Relaxed structures: amorphous SiO2/HfO2 with an oxide layer of 75% Cs and 25% Mo

Each slab has the added oxide between SiO2 below and HfO2 above. Learned potentials melted, quenched and relaxed it. DFT then relaxed only its middle, for up to 12 steps.

A slab (Cs6Hf24Mo2O105Si24), relaxed in r2SCAN:
161
Lattice="10.5 0 0 0 10.5 0 0 0 31" pbc="T T F"
O 4.816 9.271 5.487
O 5.303 1.534 5.613
O 2.946 6.941 5.71
O 7.318 10.379 5.698
O 1.127 8.597 5.801
O 5.71 4.229 5.914
Si 5.718 0.02 6.061
O 1.994 0.681 6.131
O 5.503 6.865 6.195
Si 4.252 7.87 6.203
O 0.053 6.23 6.277
O 7.854 5.862 6.413
Si 1.434 7.113 6.396
O 9.991 10.393 6.404
Si 5.011 2.874 6.495
O 3.381 3.003 6.461
O 0.699 2.908 6.571
Si 1.025 9.971 6.63
Si 8.499 0.38 6.71
O 8.59 2.023 6.688
Si 6.28 5.552 6.702
Si 2.096 2.129 6.887
Si 9.253 5.872 7.245
Si 9.8 2.844 7.418
O 5.594 0.103 7.684
O 3.852 8.416 7.67
O 9.397 4.352 7.784
O 5.571 2.79 8.04
O 1.685 7.072 8.016
O 1.512 9.627 8.16
O 8.112 10.235 8.153
O 6.005 5.307 8.303
O 2.183 1.842 8.491
O 9.069 6.907 8.509
Si 2.499 8.381 8.551
O 10.091 1.973 8.754
Si 6.66 10.375 8.866
Si 5.738 3.947 9.179
Si 0.999 2.08 9.641
O 6.303 9.015 9.692
O 6.687 0.967 10.043
O 7.061 3.549 10.033
Si 8.789 6.763 10.046
O 2.797 8.356 10.123
O 4.555 4.125 10.231
O 1.288 3.574 10.307
O 7.22 6.682 10.436
O 9.426 8.143 10.619
O 9.523 5.507 10.745
O 0.825 0.983 10.833
Si 6.395 7.983 10.929
Si 6.898 2.248 10.984
O 2.75 5.911 10.976
Si 2.007 4.523 11.439
Si 3.291 7.405 11.354
O 4.919 7.613 11.451
O 8.184 2.078 11.908
O 5.536 2.41 11.887
Si 4.685 3.852 11.875
Si 9.036 8.461 12.146
O 3.078 3.576 12.223
O 7.372 8.581 12.168
Si 9.843 5.495 12.327
Si 0.439 0.522 12.368
O 0.903 5.092 12.517
O 9.716 9.87 12.522
O 5.306 4.91 12.822
O 2.674 7.91 12.757
O 9.462 7.018 12.931
O 10.393 1.883 13.139
O 9.064 4.323 13.113
O 1.702 10.397 13.111
Si 8.918 2.652 13.257
Cs 5.762 0.07 13.662
Mo 2.18 8.828 14.392
O 8.17 2.391 14.596
O 0.558 8.784 14.973
Cs 2.974 2.519 15.198
Cs 6.614 4.974 15.17
O 3.133 9.997 15.224
O 2.805 7.341 15.428
Cs 0.2 5.729 15.8
O 6.67 0.713 16.266
Cs 10.001 1.045 16.329
O 5.31 3.187 17.328
O 1.156 3.381 17.403
O 4.451 5.624 17.439
Hf 3.279 7.196 17.384
O 4.659 8.568 17.476
Mo 6.174 1.593 17.649
Cs 7.924 8.469 17.667
O 1.345 7.867 17.795
O 4.583 0.821 17.991
O 7.873 2.499 18.014
Hf 4.656 4.351 18.966
O 6.621 0.195 19.089
O 2.606 5.414 19.08
Hf 1.28 3.794 19.206
O 6.579 5.296 19.171
Hf 4.636 9.559 19.168
O 10.093 10.114 19.163
O 9.823 4.732 19.318
O 2.657 10.45 19.258
Hf 1.237 8.985 19.379
Hf 7.952 3.774 19.539
O 3.22 8.008 19.701
O 3.217 2.953 19.762
O 6.014 2.854 19.937
O 5.788 8.213 20.183
O 0.819 2.144 20.335
O 8.408 7.314 20.291
Hf 2.697 1.247 20.737
O 8.423 2.232 20.725
O 0.866 7.492 20.692
Hf 9.856 0.742 20.774
Hf 9.846 6.133 20.845
Hf 2.72 6.404 20.819
Hf 6.578 6.582 20.77
Hf 6.609 1.129 20.853
O 4.601 5.459 21.025
O 4.628 0.293 21.114
O 1.198 5.02 21.315
O 8.107 4.985 21.366
O 1.163 10.299 21.351
O 8.117 10.303 21.378
O 2.89 1.043 22.941
O 6.386 1.04 22.943
O 9.891 1.039 22.947
O 2.893 6.293 22.949
O 6.388 6.29 22.952
O 9.887 6.289 22.952
O 2.885 3.766 23.144
O 6.386 3.765 23.143
O 9.891 3.762 23.143
O 2.886 9.018 23.147
O 6.389 9.012 23.142
O 9.888 9.014 23.139
Hf 1.138 4.878 23.436
Hf 4.637 4.88 23.437
Hf 8.14 4.879 23.434
Hf 1.137 10.129 23.428
Hf 4.639 10.127 23.43
Hf 8.137 10.128 23.429
Hf 2.887 2.29 24.529
Hf 6.386 2.292 24.527
Hf 9.888 2.293 24.53
Hf 2.887 7.543 24.533
Hf 6.389 7.541 24.534
Hf 9.888 7.545 24.531
O 1.145 0.997 24.902
O 4.639 0.997 24.901
O 8.131 1 24.899
O 1.144 6.25 24.905
O 4.638 6.247 24.911
O 8.14 6.249 24.907
O 1.136 3.437 24.962
O 4.634 3.437 24.957
O 8.139 3.439 24.954
O 1.133 8.69 24.956
O 4.639 8.687 24.955
O 8.139 8.691 24.955

A slab (Cs6Hf24Mo2O105Si24), relaxed in r2SCAN:
161
Lattice="10.5 0 0 0 10.5 0 0 0 30" pbc="T T F"
O 3.835 1.949 5.055
O 5.42 7.312 5.054
O 4.566 9.791 5.137
O 7.179 9.641 5.216
O 4.214 4.76 5.302
O 2.009 0.063 5.489
O 0.617 8.298 5.546
O 9.753 10.49 5.547
O 2.869 7.014 5.593
Si 5.799 8.831 5.62
Si 3.579 0.453 5.698
O 0.619 5.64 5.681
Si 4.319 6.324 5.798
O 7.817 1.751 5.905
Si 3.627 3.347 5.901
Si 8.202 0.136 6.027
Si 0.658 9.84 6.043
O 2.006 3.444 6.079
Si 1.352 7.005 6.142
O 9.778 3.491 6.189
Si 0.667 4.243 6.511
Si 8.435 2.931 6.889
O 5.976 8.555 7.213
O 3.978 0.544 7.276
O 4.425 3.103 7.297
O 7.401 4.099 7.412
O 4.625 6.351 7.4
O 8.092 10.269 7.622
O 0.725 9.852 7.652
O 1.272 7.04 7.775
Si 4.677 1.736 8.135
O 0.771 4.534 8.11
Si 5.634 7.336 8.226
O 8.822 2.155 8.256
O 6.238 1.427 8.459
Si 7.788 0.97 8.67
O 6.863 6.361 8.676
Si 7.009 4.766 8.838
Si 1.62 5.7 8.777
O 3.092 5.011 8.965
O 2.816 9.273 9.056
Si 1.202 9.496 9.141
O 5.622 4.258 9.433
O 3.914 2.32 9.488
O 5.026 8.012 9.605
Si 4.073 3.951 9.746
O 8.178 4.572 9.905
O 0.526 8.206 9.874
O 0.892 0.194 10.183
O 8.07 0.445 10.161
O 1.101 5.921 10.301
Si 3.756 8.821 10.295
O 0.109 3.632 10.62
Si 9.059 3.812 11.023
O 2.856 7.768 11.171
O 3.882 4.308 11.319
Si 1.2 7.574 11.295
O 4.121 10.076 11.255
O 8.191 2.597 11.622
Si 8.266 0.948 11.735
Si 0.603 4.915 11.709
Cs 7.997 7.698 11.723
Si 0.685 10.458 11.791
O 9.823 0.689 12.206
O 9.458 4.916 12.194
O 0.626 8.871 12.208
O 3.88 2.043 12.522
O 0.917 6.429 12.46
Si 3.586 0.416 12.631
O 1.949 0.519 12.582
Si 3.239 3.516 12.57
O 1.645 3.908 12.556
O 7.305 0.265 12.748
O 4.127 10.241 13.937
O 3.595 4.153 14.058
Cs 3.362 7.46 14.184
Cs 9.054 3.196 14.658
O 7.774 6.139 14.746
O 0.864 5.258 15.133
Cs 6.541 9.73 15.212
O 1.372 2.517 15.253
Mo 2.099 4.063 15.283
O 5.352 6.18 15.992
Cs 5.279 2.595 16.14
Mo 7.046 6.09 16.328
Cs 0.027 7.879 16.289
O 2.83 4.287 16.869
O 7.558 4.415 16.893
O 7.714 7.685 16.954
O 3.885 2.464 18.697
O 9.112 2.489 18.697
O 9.098 6.047 18.72
O 1.377 6.132 18.746
O 6.597 6.06 18.707
O 1.398 9.515 18.741
O 3.863 9.539 18.718
O 9.129 9.602 18.686
O 6.633 2.447 18.765
O 1.42 2.501 18.791
O 3.844 6.108 18.774
O 6.648 9.64 18.781
Hf 2.694 4.302 19.039
Hf 7.943 4.261 19.023
Hf 7.925 7.837 19.06
Hf 2.694 0.782 19.173
Hf 7.965 0.794 19.215
Hf 2.721 7.801 19.219
Hf 0.033 2.557 20.245
Hf 0.008 6.038 20.238
Hf 5.28 6.041 20.248
Hf 5.275 2.536 20.261
Hf 0.028 9.543 20.251
Hf 5.283 9.551 20.266
O 4.155 4.276 20.456
O 9.411 4.276 20.471
O 9.419 7.816 20.477
O 4.141 0.784 20.571
O 9.413 0.794 20.596
O 4.158 7.815 20.604
O 1.43 0.766 20.733
O 1.429 4.313 20.683
O 6.676 4.292 20.671
O 6.668 7.798 20.69
O 6.67 0.799 20.771
O 1.427 7.814 20.756
O 0.272 2.539 22.405
O 5.518 2.555 22.404
O 0.276 6.042 22.406
O 5.521 6.045 22.404
O 0.269 9.548 22.4
O 5.519 9.542 22.397
O 2.796 2.549 22.603
O 8.046 2.548 22.599
O 2.799 6.046 22.6
O 8.051 6.043 22.593
O 2.796 9.547 22.592
O 8.043 9.544 22.603
Hf 1.681 0.796 22.886
Hf 6.934 0.797 22.885
Hf 1.683 4.297 22.891
Hf 6.93 4.297 22.889
Hf 1.684 7.797 22.884
Hf 6.933 7.792 22.885
Hf 4.267 2.548 23.99
Hf 9.518 2.544 23.987
Hf 4.269 6.047 23.989
Hf 9.517 6.043 23.987
Hf 4.267 9.546 23.98
Hf 9.52 9.543 23.985
O 0.31 0.792 24.359
O 3.12 0.795 24.411
O 5.56 0.798 24.352
O 8.371 0.797 24.413
O 0.31 4.292 24.361
O 3.12 4.3 24.421
O 5.561 4.299 24.364
O 8.369 4.297 24.415
O 0.311 7.799 24.353
O 3.12 7.8 24.41
O 5.561 7.797 24.356
O 8.37 7.79 24.413

A slab (Cs6Hf24Mo2O105Si24), relaxed in r2SCAN:
161
Lattice="10.5 0 0 0 10.5 0 0 0 31" pbc="T T F"
O 3.696 0.195 5.478
O 1.957 2.213 5.515
O 0.95 10.071 5.564
O 6.264 9.827 5.678
Si 2.177 0.62 5.938
O 6.562 4.452 5.946
O 9.173 5.46 5.941
O 7.103 7.134 5.851
O 8.821 9.131 5.861
O 1.336 4.87 6.032
O 0.394 7.495 6.192
Si 5.102 0.3 6.334
O 3.919 3.954 6.29
Si 7.304 8.705 6.306
Si 10.387 9.056 6.348
Si 2.313 3.588 6.382
Si 7.601 5.665 6.388
O 5.554 1.892 6.454
Si 0.138 5.901 6.542
Si 5.445 3.518 6.748
O 2.238 0.575 7.546
O 4.855 10.169 7.818
O 2.057 3.175 7.929
O 6.982 8.707 7.919
O 10.259 9.547 7.891
O 7.612 5.646 8.01
O 0.058 5.784 8.157
O 5.776 3.847 8.338
Si 1.889 1.726 8.614
O 4.657 7.613 8.723
Si 5.565 8.991 8.684
O 0.335 1.472 9.01
Si 6.919 4.729 9.142
O 2.128 7.014 9.196
Si 10.296 10.442 9.22
Si 0.841 6.066 9.523
O 2.907 1.595 9.834
Si 3.618 6.995 9.841
O 7.955 3.752 9.907
O 8.858 0.174 9.972
O 6.372 5.802 10.22
O 5.775 9.6 10.168
O 1.358 4.704 10.262
O 0.794 9.745 10.319
O 3.774 5.483 10.484
O 10.308 6.8 10.527
O 3.741 7.975 11.118
Si 3.126 1.663 11.421
Si 2.558 4.78 11.374
Si 8.678 0.612 11.531
Si 8.351 3.699 11.488
Si 5.669 10.303 11.621
O 4.64 1.077 11.69
Si 6.753 5.938 11.782
O 8.719 2.196 11.852
O 3.015 3.254 11.853
O 9.596 4.637 11.871
Si 9.69 6.271 11.93
Si 0.945 9.961 11.94
O 7.201 0.175 12.038
O 8.118 6.79 11.979
O 2 0.736 12.155
O 7.064 4.392 12.284
O 9.902 10.446 12.389
O 2.137 5.712 12.614
O 5.575 6.649 12.594
Si 4.42 7.835 12.588
O 1.405 8.706 12.791
O 5.228 9.244 12.771
O 10.428 6.798 13.213
Si 1.625 7.144 13.617
O 3.377 7.547 13.723
Cs 8.007 8.635 14.364
Cs 4.811 4.36 14.47
O 1.457 7.01 15.194
O 6.187 2.194 15.688
O 5.901 7.395 15.791
Cs 3.355 9.285 16.236
O 6.269 10.321 16.994
O 6.028 5.055 17.103
Cs 9.065 4.697 17.19
Mo 6.147 1.529 17.291
Cs 2.508 5.108 17.269
Mo 6.029 6.762 17.412
Cs 9.411 10.108 17.416
O 4.512 2.019 17.941
O 7.753 2.086 17.997
O 7.693 7.315 17.953
O 4.396 7.277 18.055
O 6.113 0.923 19.81
O 6.09 3.41 19.85
O 9.655 3.444 19.778
O 2.507 3.458 19.765
O 6.098 6.175 19.793
O 9.666 6.204 19.837
O 2.508 8.696 19.803
O 9.638 8.695 19.801
O 2.49 0.977 19.865
O 9.667 0.955 19.874
O 2.484 6.216 19.891
O 6.069 8.652 19.867
Hf 4.307 2.255 20.087
Hf 7.841 2.267 20.15
Hf 7.842 7.515 20.141
Hf 4.288 7.538 20.173
Hf 0.841 2.273 20.312
Hf 0.828 7.532 20.324
Hf 6.079 4.836 21.324
Hf 6.078 10.098 21.337
Hf 2.587 4.841 21.368
Hf 9.585 4.857 21.355
Hf 2.579 10.119 21.355
Hf 9.575 10.104 21.386
O 4.304 3.733 21.544
O 7.862 3.746 21.575
O 4.298 9.004 21.598
O 7.853 8.989 21.577
O 0.835 3.729 21.697
O 0.825 8.984 21.705
O 4.328 1.019 21.763
O 7.845 1.009 21.796
O 4.331 6.253 21.785
O 7.846 6.262 21.776
O 0.829 1.006 21.871
O 0.814 6.253 21.869
O 2.583 5.109 23.496
O 6.085 5.108 23.493
O 9.58 5.107 23.495
O 2.575 10.358 23.496
O 6.08 10.358 23.496
O 9.579 10.358 23.497
O 2.584 2.385 23.696
O 6.086 2.387 23.693
O 9.583 2.386 23.695
O 2.583 7.637 23.691
O 6.081 7.636 23.688
O 9.583 7.635 23.691
Hf 0.832 1.274 23.982
Hf 4.335 1.276 23.981
Hf 7.833 1.273 23.983
Hf 0.833 6.525 23.978
Hf 4.332 6.524 23.976
Hf 7.832 6.524 23.976
Hf 2.584 3.86 25.083
Hf 6.086 3.863 25.081
Hf 9.583 3.86 25.083
Hf 2.581 9.111 25.081
Hf 6.081 9.108 25.08
Hf 9.581 9.11 25.081
O 4.335 5.156 25.45
O 0.832 2.714 25.51
O 4.336 2.716 25.507
O 7.834 2.717 25.507
O 0.834 5.155 25.451
O 7.832 5.159 25.454
O 0.832 7.965 25.503
O 4.332 7.964 25.504
O 7.83 7.965 25.5
O 0.83 10.405 25.455
O 4.329 10.407 25.453
O 7.831 10.407 25.457

A slab (Cs6Hf24Mo2O105Si24), relaxed in r2SCAN:
161
Lattice="10.5 0 0 0 10.5 0 0 0 31" pbc="T T F"
O 8.274 3.358 5.39
O 6.327 1.685 5.471
O 5.627 4.313 5.705
O 10.084 5.055 5.799
O 4.597 10.316 5.831
O 1.891 0.118 5.93
Si 6.782 3.162 5.962
O 0.167 2.249 6.104
Si 9.652 3.538 6.246
O 9.786 10.264 6.231
O 1.067 7.062 6.252
O 9.02 7.674 6.271
O 7.184 9.766 6.333
Si 5.993 0.391 6.399
O 3.303 5.57 6.546
O 3.271 8.268 6.471
Si 0.534 0.724 6.633
Si 10.114 6.482 6.609
Si 3.222 9.884 6.551
Si 8.67 9.215 6.762
Si 4.653 4.762 6.971
Si 2.508 6.942 6.963
O 6.888 3.154 7.59
O 4.352 3.371 7.807
O 9.363 3.619 7.829
O 5.704 0.952 7.923
O 5.41 5.811 7.937
O 3.261 10.345 8.103
O 9.987 6.098 8.201
O 0.81 0.624 8.263
Si 5.638 2.513 8.396
O 8.748 9.251 8.383
O 2.224 7.022 8.556
Si 9.175 4.836 8.868
O 6.569 7.898 8.881
O 7.698 5.417 9.132
Si 6.348 6.304 9.136
Si 2.168 0.381 9.153
Si 7.709 8.911 9.591
O 1.913 2.151 9.729
O 5.509 2.487 9.974
O 10.225 4.153 10.019
Si 2.425 6.779 10.162
O 7.376 10.394 10.255
O 3.106 5.21 10.446
Si 0.869 3.112 10.455
O 5.716 5.776 10.542
O 3.746 7.762 10.469
O 2.345 10.149 10.519
O 8.209 8.056 10.874
O 1.193 6.984 11.074
Si 4.437 5.241 11.407
Si 5.209 2.247 11.549
Si 7.804 0.535 11.721
O 9.336 1.145 11.724
O 3.983 1.212 11.894
Si 2.815 0.046 12.044
O 0.736 2.883 12.009
Si 4.317 7.938 11.977
O 5.861 8.352 12.037
O 6.649 1.674 12.101
O 4.807 3.763 12.056
Si 7.476 8.247 12.365
O 4.188 6.389 12.571
O 1.404 0.493 12.704
O 3.436 9.168 12.665
Si 0.092 1.525 12.801
O 7.799 9.828 12.798
O 7.984 7.237 13.428
Cs 0.523 7.666 13.664
Cs 7.979 4.37 13.799
O 10.091 1.85 14.227
O 2.407 0.301 15.463
O 5.339 6.501 15.588
Cs 1.627 3.574 16.042
Cs 7.321 8.609 15.976
O 9.864 5.685 16.368
O 5.028 10.479 16.478
O 6.956 4.342 16.558
Cs 10.218 0.302 16.849
O 4.305 4.24 16.821
Mo 3.338 10.474 16.889
Mo 5.464 5.502 16.974
Si 0.086 6.593 17.525
O 2.882 8.89 17.524
Hf 8.537 4.714 17.742
O 1.69 6.498 17.663
O 9.488 2.938 17.845
O 9.92 8.051 17.752
O 2.908 1.289 18.105
O 7.064 6.311 18.108
Cs 6.226 1.851 18.358
O 4.613 6.496 18.377
O 9.927 5.853 18.863
Hf 2.83 7.389 19.118
O 8.007 3.981 19.602
O 7.749 8.921 19.552
O 4.171 3.306 19.71
O 1.048 3.651 19.704
Hf 6.265 7.399 19.714
O 4.485 8.58 19.724
Hf 9.689 2.603 19.84
O 1.165 8.551 19.75
Hf 2.509 2.236 19.942
Hf 9.601 7.737 19.911
O 0.651 1.103 20.122
O 8.5 1.144 20.306
O 2.784 5.891 20.581
O 8.022 6.696 20.669
O 5.777 5.864 20.877
O 5.934 0.56 20.953
O 2.943 0.631 21.055
Hf 4.374 4.5 21.229
Hf 1.155 9.914 21.226
Hf 7.678 10.125 21.211
Hf 7.668 4.852 21.341
Hf 1.018 4.955 21.294
O 0.02 6.562 21.278
Hf 4.482 9.806 21.338
O 9.684 9.165 21.544
O 9.644 3.737 21.658
O 2.61 3.455 21.804
O 6.154 3.567 21.828
O 6.188 8.602 21.773
O 2.701 8.724 21.855
O 0.928 4.701 23.422
O 4.429 4.705 23.423
O 7.92 4.705 23.424
O 0.928 9.95 23.417
O 4.429 9.954 23.419
O 7.919 9.954 23.418
O 0.931 2.175 23.613
O 4.433 2.177 23.618
O 7.93 2.178 23.616
O 0.93 7.424 23.615
O 4.43 7.426 23.619
O 7.929 7.427 23.616
Hf 2.681 3.29 23.904
Hf 6.18 3.295 23.907
Hf 9.681 3.29 23.904
Hf 2.682 8.539 23.901
Hf 6.18 8.544 23.904
Hf 9.681 8.538 23.9
Hf 0.931 0.702 25
Hf 4.431 0.704 25.004
Hf 7.929 0.705 25.002
Hf 0.93 5.953 25.005
Hf 4.431 5.954 25.008
Hf 7.929 5.955 25.007
O 2.68 1.849 25.43
O 9.682 1.85 25.429
O 6.182 1.852 25.43
O 2.68 4.659 25.377
O 6.178 4.661 25.386
O 9.679 4.659 25.375
O 2.68 7.101 25.432
O 6.182 7.103 25.433
O 9.681 7.101 25.43
O 2.68 9.908 25.372
O 6.179 9.91 25.38
O 9.678 9.909 25.37

A slab (Cs6Hf24Mo2O105Si24), relaxed in r2SCAN:
161
Lattice="10.5 0 0 0 10.5 0 0 0 31" pbc="T T F"
O 10.432 10.447 5.255
O 2.629 0.649 5.355
O 0.204 5.222 5.353
O 7.85 9.579 5.378
O 0.784 2.546 5.533
O 2.8 4.302 5.472
O 8.093 5.905 5.543
O 5.471 4.987 5.584
O 6.049 7.687 5.737
O 9.876 7.841 5.706
Si 1.084 0.961 5.836
O 5.212 10.276 5.751
Si 1.238 4.073 5.934
Si 9.383 9.387 5.948
O 4.524 2.376 6.068
Si 6.55 6.152 6.051
Si 9.622 6.257 6.053
Si 6.425 9.243 6.136
Si 4.026 0.804 6.224
Si 4.257 4.004 6.167
O 1.032 0.646 7.424
O 1.184 4.244 7.546
O 6.723 6.075 7.645
O 9.28 9.691 7.553
O 4.113 4.438 7.725
O 9.85 6.064 7.672
O 6.734 9.429 7.738
O 3.598 0.367 7.757
Si 2.177 0.593 8.546
Si 8.024 10.09 8.501
O 7.815 1.216 8.592
Si 0.467 5.274 8.566
O 5.628 2.714 8.871
Si 4.763 4.033 9.146
Si 6.368 6.44 9.108
O 2.072 2.03 9.288
O 1.605 6.162 9.323
O 5.217 7.539 9.33
Si 6.963 2.128 9.648
O 10.069 4.62 9.739
O 1.818 9.971 9.684
O 5.763 5.111 9.803
O 7.747 6.904 9.794
O 8.25 9.606 10.018
O 7.925 3.297 10.224
O 3.647 3.819 10.289
Si 2.833 2.469 10.64
O 6.475 1.262 10.904
Si 9.057 4.197 10.933
Si 1.94 6.482 10.894
Si 4.81 7.623 10.902
O 3.848 1.264 10.957
O 4.497 9.166 11.083
O 3.537 6.669 11.188
Si 1.335 9.523 11.188
O 1.258 7.911 11.258
Si 7.704 6.873 11.408
Si 8.767 9.599 11.555
O 10.339 10.033 11.58
O 1.348 5.342 11.849
O 8.316 5.423 11.782
O 6.114 7.113 11.791
O 1.93 2.754 11.915
Si 3.985 10.454 11.883
O 8.626 8.035 12.044
O 9.951 3.479 12.062
O 2.428 10.088 12.289
Si 6.6 1.057 12.533
Si 0.963 3.895 12.603
O 7.855 10.455 12.57
O 5.146 0.279 12.964
O 6.766 2.311 13.43
Cs 4.918 4.645 13.624
O 1.126 4.006 14.141
Cs 10.325 6.685 14.349
O 4.763 7.375 14.806
Cs 2.954 1.496 15.389
Cs 8.439 3.261 15.605
O 2.164 7.606 15.778
Cs 6.52 9.77 16.003
Mo 3.909 7.159 16.314
O 0.435 2.217 16.705
O 9.101 0.178 16.876
O 4.569 5.579 16.917
O 1.257 10.061 16.898
O 10.194 6.843 17.226
O 7.346 6.339 17.28
O 4.443 8.44 17.337
O 6.002 3.367 17.438
Hf 1.173 8.113 17.541
Mo 0.066 0.789 17.608
O 4.124 0.781 18.109
O 2.492 6.677 18.096
Hf 6.159 5.166 18.365
Cs 1.136 4.262 18.608
Hf 8.737 6.965 18.582
O 6.973 0.834 18.815
Hf 5.507 2.039 18.83
O 9.97 8.906 18.907
O 9.57 1.359 19.146
O 1.466 1.097 19.173
O 7.443 8.435 19.219
O 1.982 8.79 19.332
O 8.106 5.161 19.395
O 5.342 6.636 19.623
Hf 8.319 10.218 19.707
Hf 3.197 0.141 19.776
Hf 3.299 7.08 19.855
O 5.781 3.778 20.027
O 3.39 5.069 20.261
O 4.321 8.938 20.34
O 9.887 6.737 20.412
O 4.2 1.783 20.501
Hf 6.134 8.137 20.792
Hf 0.482 8.577 20.778
Hf 0.323 1.621 20.897
O 9.632 3.273 21.042
O 9.739 10.263 21.166
Hf 4.271 3.765 21.299
Hf 8.971 5.118 21.278
O 1.857 7.05 21.28
O 7.024 9.951 21.311
O 1.915 2.958 21.393
O 1.746 10.271 21.415
O 7.412 6.62 21.619
O 5.56 8.282 22.814
O 5.384 4.817 22.887
O 0.08 5.191 22.868
O 0.291 1.433 23.044
O 0.262 8.36 22.994
O 5.595 1.47 23.149
O 2.784 8.436 23.091
O 2.801 1.318 23.237
O 2.861 4.974 23.151
Hf 1.961 3.182 23.378
O 8.056 4.675 23.441
Hf 1.754 6.636 23.397
Hf 6.787 10.131 23.384
Hf 1.672 10.133 23.461
Hf 6.997 6.501 23.568
O 8.032 8.527 23.612
O 8.106 1.042 24.037
Hf 6.908 2.98 24.527
Hf 4.271 8.409 24.506
Hf 9.635 4.86 24.625
Hf 4.39 5.11 24.66
Hf 9.693 8.202 24.662
Hf 4.323 1.223 24.758
Hf 9.868 1.523 24.758
O 3.547 3.187 24.829
O 0.631 3.186 24.904
O 5.619 6.939 24.942
O 0.44 6.612 24.966
O 3.127 6.727 24.995
O 5.566 9.946 24.954
O 8.501 6.552 25.085
O 0.039 10.097 25.11
O 3.016 10.069 25.067
O 6.079 4.465 25.446
O 8.718 3.132 25.466
O 5.848 1.913 25.766

A slab (Cs6Hf24Mo2O105Si24), relaxed in r2SCAN:
161
Lattice="10.5 0 0 0 10.5 0 0 0 31" pbc="T T F"
O 8.019 7.15 5.428
O 6.321 9.27 5.533
O 5.318 6.712 5.679
O 4.869 4.063 5.82
O 8.17 0.663 5.883
Si 6.573 7.713 6.005
O 5.598 1.404 6.055
O 0.346 6.641 6.075
O 3.066 2.214 6.233
Si 6.651 0.181 6.32
O 2.818 5.676 6.326
Si 4.449 5.534 6.42
O 0.367 1.914 6.471
Si 9.285 6.987 6.466
Si 4.62 2.615 6.553
Si 9.27 1.555 6.748
O 8.524 3.012 6.652
O 1.88 10.378 6.798
Si 1.857 1.486 7.03
Si 1.638 6.504 7.077
O 9.398 8.479 7.118
O 8.886 5.684 7.348
O 2.342 7.92 7.396
O 6.735 7.722 7.625
Si 8.494 4.187 7.765
O 6.513 10.289 7.918
O 4.791 5.529 8.015
Si 1.972 9.331 8.031
O 9.37 0.597 8.071
O 4.869 2.918 8.154
Si 9.541 9.507 8.374
O 7.057 4.287 8.465
O 1.124 5.967 8.543
O 2.27 1.735 8.618
Si 6.81 8.898 8.735
O 9.59 3.572 8.793
Si 5.484 4.293 8.81
O 0.569 9.319 8.868
O 3.149 9.835 9.023
O 8.334 9.002 9.345
Si 3.018 0.79 9.751
Si 1.707 5.339 9.948
O 5.744 8.688 9.894
O 4.547 1.112 10.18
O 5.059 4.675 10.315
O 2.437 3.896 10.356
Si 9.712 3.888 10.399
O 2.885 6.392 10.38
O 0.285 5.093 10.713
O 10.024 2.412 10.971
O 2.074 0.81 11.082
O 6.515 2.679 11.095
O 8.364 4.475 11.084
Si 4.2 5.768 11.176
Si 5.282 1.716 11.498
Si 5.524 8.399 11.465
O 8.3 0.383 11.571
O 5.268 6.833 11.662
Si 2.914 3.601 11.936
O 4.155 9.119 11.983
Si 9.295 1.517 12.147
Si 7.418 3.61 12.099
O 4.106 2.563 12.185
O 6.824 8.807 12.286
O 3.481 5.024 12.434
O 5.847 0.66 12.567
Si 1.592 1.297 12.57
O 1.692 2.918 12.739
Cs 9.636 7.647 12.778
Si 7.273 10.325 12.783
O 0.078 0.844 12.879
O 8.419 2.631 12.949
O 6.55 4.513 13.075
O 1.888 8.269 13.558
Mo 3.229 9.324 13.598
O 2.57 0.58 13.661
O 8.069 10.387 14.12
Mo 6.964 5.26 14.835
O 8.613 5.813 14.809
O 4.179 8.982 14.946
O 5.943 6.621 15.092
O 6.715 4.102 16.088
Cs 7.673 9.084 16.79
Cs 0.651 1.66 17.35
Cs 4.514 2.134 17.308
Cs 0.876 7.139 17.557
Cs 4.506 7.225 17.686
O 2.859 9.943 17.981
O 2.733 4.533 18.088
O 9.906 9.641 18.25
O 7.185 8.205 19.653
O 0.812 3.333 19.912
O 4.694 3.28 19.877
Hf 2.732 4.573 19.948
O 8.017 5.629 19.94
Hf 2.82 10.024 19.868
O 4.683 0.607 19.95
O 1.06 0.721 19.964
O 8.037 3.145 19.995
O 0.915 5.834 20.097
O 4.57 5.769 20.095
Hf 9.952 9.901 20.139
O 7.971 0.275 20.17
Hf 6.319 4.361 20.44
O 1.382 8.634 20.376
O 4.261 8.575 20.372
Hf 9.702 4.413 20.515
Hf 6.142 9.678 20.564
O 9.565 8.233 21.238
Hf 7.872 7.161 21.276
Hf 8.039 1.779 21.549
Hf 1.053 2.004 21.538
Hf 4.499 1.964 21.494
O 2.785 3.124 21.505
Hf 4.599 7.049 21.619
Hf 0.845 7.144 21.591
O 2.808 0.638 21.915
O 9.838 0.606 21.944
O 6.293 3.006 21.851
O 9.737 3.035 21.909
O 6.29 5.771 21.947
O 6.24 0.583 22.027
O 9.692 5.86 21.992
O 2.728 6.299 21.953
O 6.276 8.266 21.99
O 1.011 4.203 23.625
O 4.506 4.205 23.627
O 8.016 4.207 23.627
O 1.006 9.454 23.62
O 4.516 9.456 23.621
O 8.011 9.457 23.62
O 1.015 1.483 23.808
O 4.509 1.484 23.813
O 8.012 1.483 23.813
O 1.012 6.729 23.818
O 4.511 6.731 23.815
O 8.009 6.732 23.816
Hf 2.761 0.365 24.099
Hf 6.261 0.366 24.101
Hf 9.763 0.364 24.1
Hf 2.761 5.612 24.11
Hf 6.26 5.615 24.107
Hf 9.761 5.613 24.11
Hf 1.014 2.947 25.206
Hf 4.51 2.948 25.208
Hf 8.014 2.948 25.206
Hf 1.011 8.198 25.204
Hf 4.512 8.2 25.204
Hf 8.011 8.203 25.205
O 2.761 1.795 25.633
O 6.261 1.801 25.629
O 9.765 1.798 25.627
O 2.757 4.239 25.584
O 6.261 4.242 25.578
O 9.766 4.241 25.584
O 2.763 7.049 25.636
O 6.26 7.052 25.633
O 9.759 7.051 25.633
O 2.759 9.489 25.567
O 6.263 9.495 25.576
O 9.76 9.493 25.575
